Relaxed structures from a DFT study of AlMe3 adsorbed on α-quartz SiO2(0001) with 9.7 F per nm²

They can include metastable forms and reference structures, such as a clean host or a free molecule. Learned potentials proposed many of the starting structures, and made any amorphous part.

A slab (AlC3F14H23O70Si35), relaxed in r2SCAN+rVV10 with the first 56 atoms held:
146
Lattice="12.8783 0 0 -6.4392 11.153 0 0 0 31" pbc="T T F"
O 4.898 0.035 5
H 0.004 0.703 5.009
O 0.299 1.628 5
H 8.283 2.296 5.009
O 8.578 3.221 5
H 3.683 3.89 5.009
O 3.978 4.815 5
H -0.916 5.483 5.009
O -0.621 6.408 5
H 7.363 7.076 5.009
O 7.658 8.001 5
H 2.764 8.669 5.009
O 3.058 9.595 5
H -1.836 10.263 5.009
H 6.634 0.006 5.192
H 2.035 1.599 5.192
H 10.314 3.192 5.192
H 5.714 4.786 5.192
H 1.115 6.379 5.192
H -3.485 7.972 5.192
H 4.794 9.565 5.192
O 7.541 0.274 5.441
O 2.942 1.867 5.441
O -1.658 3.46 5.441
O 6.621 5.053 5.441
O 2.022 6.647 5.441
O -2.578 8.24 5.441
O 5.701 9.833 5.441
Si 4.106 0.968 6.098
Si -0.493 2.562 6.098
Si 7.786 4.155 6.098
Si 3.187 5.748 6.098
Si -1.413 7.341 6.098
Si 6.866 8.935 6.098
Si 2.267 10.528 6.098
O 9.677 0.513 6.697
O 5.077 2.107 6.697
O 0.478 3.7 6.697
O 8.757 5.293 6.697
O 4.157 6.887 6.697
O -0.442 8.48 6.697
O -5.042 10.073 6.697
O -0.869 1.538 7.291
O 7.41 3.131 7.291
O 2.81 4.724 7.291
O -1.789 6.317 7.291
O 6.49 7.911 7.291
O 1.891 9.504 7.291
O -2.709 11.097 7.291
Si 10.744 0.739 7.89
Si 6.144 2.333 7.89
Si 1.545 3.926 7.89
Si -3.054 5.519 7.89
Si 5.224 7.113 7.89
Si 0.625 8.706 7.89
Si -3.974 10.299 7.89
O 6.632 0.923 8.5
O 2.044 2.519 8.501
O 10.341 4.107 8.474
O 5.714 5.701 8.493
O 1.12 7.295 8.489
O -3.485 8.882 8.482
O 4.801 10.482 8.494
O 10.042 1.576 9.082
O 5.446 3.17 9.087
O 0.845 4.763 9.084
O 9.122 6.347 9.086
O 4.52 7.948 9.082
O -0.07 9.546 9.088
O -4.663 11.138 9.088
Si 1.725 1.477 9.697
Si 10.002 3.075 9.669
Si 5.386 4.664 9.688
Si 0.791 6.258 9.685
Si -3.81 7.847 9.681
Si 4.474 9.442 9.688
Si -0.132 11.038 9.698
O 4.852 0.151 10.333
O 0.251 1.737 10.303
O 8.532 3.366 10.26
O 3.924 4.924 10.315
O -0.671 6.519 10.303
O 7.601 8.103 10.294
O 3.005 9.709 10.298
O -2.709 8.039 10.845
O 7.402 0.084 10.875
O 2.809 1.671 10.882
O -1.801 3.258 10.861
O 6.474 4.856 10.87
O 1.882 6.455 10.862
O 5.557 9.624 10.87
Si 4.084 0.925 11.533
Si -0.487 2.562 11.48
Si 7.8 4.161 11.458
Si 3.185 5.753 11.492
Si -1.411 7.342 11.486
Si 6.88 8.932 11.486
Si 2.273 10.525 11.486
O 9.691 0.506 12.09
O 0.486 3.704 12.073
O 8.758 5.286 12.101
O 4.162 6.886 12.097
O -0.427 8.469 12.093
O -5.029 10.057 12.087
O 5.064 2.059 12.171
O 7.44 3.1 12.624
O -0.868 1.564 12.693
O 2.796 4.758 12.703
O -1.788 6.323 12.68
O 6.495 7.911 12.682
O 1.891 9.521 12.688
O -2.75 11.071 12.706
Si 10.806 0.662 13.239
Si 6.263 2.206 13.212
Si 1.573 3.881 13.246
Si -2.99 5.432 13.24
Si 5.289 7.027 13.237
Si 0.688 8.62 13.243
Si -3.944 10.159 13.313
F -3.315 8.709 13.521
F 10.452 4.014 13.628
F 5.839 5.606 13.641
F 1.266 7.211 13.639
F 6.837 0.837 13.703
F 2.132 2.478 13.689
F 4.938 10.408 13.653
F 10.171 1.291 14.522
F 5.749 2.973 14.527
F 0.892 4.531 14.493
F 9.262 6.042 14.535
F 4.673 7.654 14.531
F 0.066 9.246 14.53
H 1.261 0.515 14.782
C -4.729 10.679 14.87
H -5.512 9.961 15.126
F 4.321 0.978 15.399
H 3.584 4.476 15.678
H -3.992 10.713 15.67
Al 4.841 2.326 16.262
H 2.503 3.372 16.514
C 3.53 3.745 16.494
H 7.126 1.357 16.879
C 6.421 2.047 17.352
H 3.685 4.31 17.417
H 6.955 2.98 17.551
H 6.172 1.619 18.328
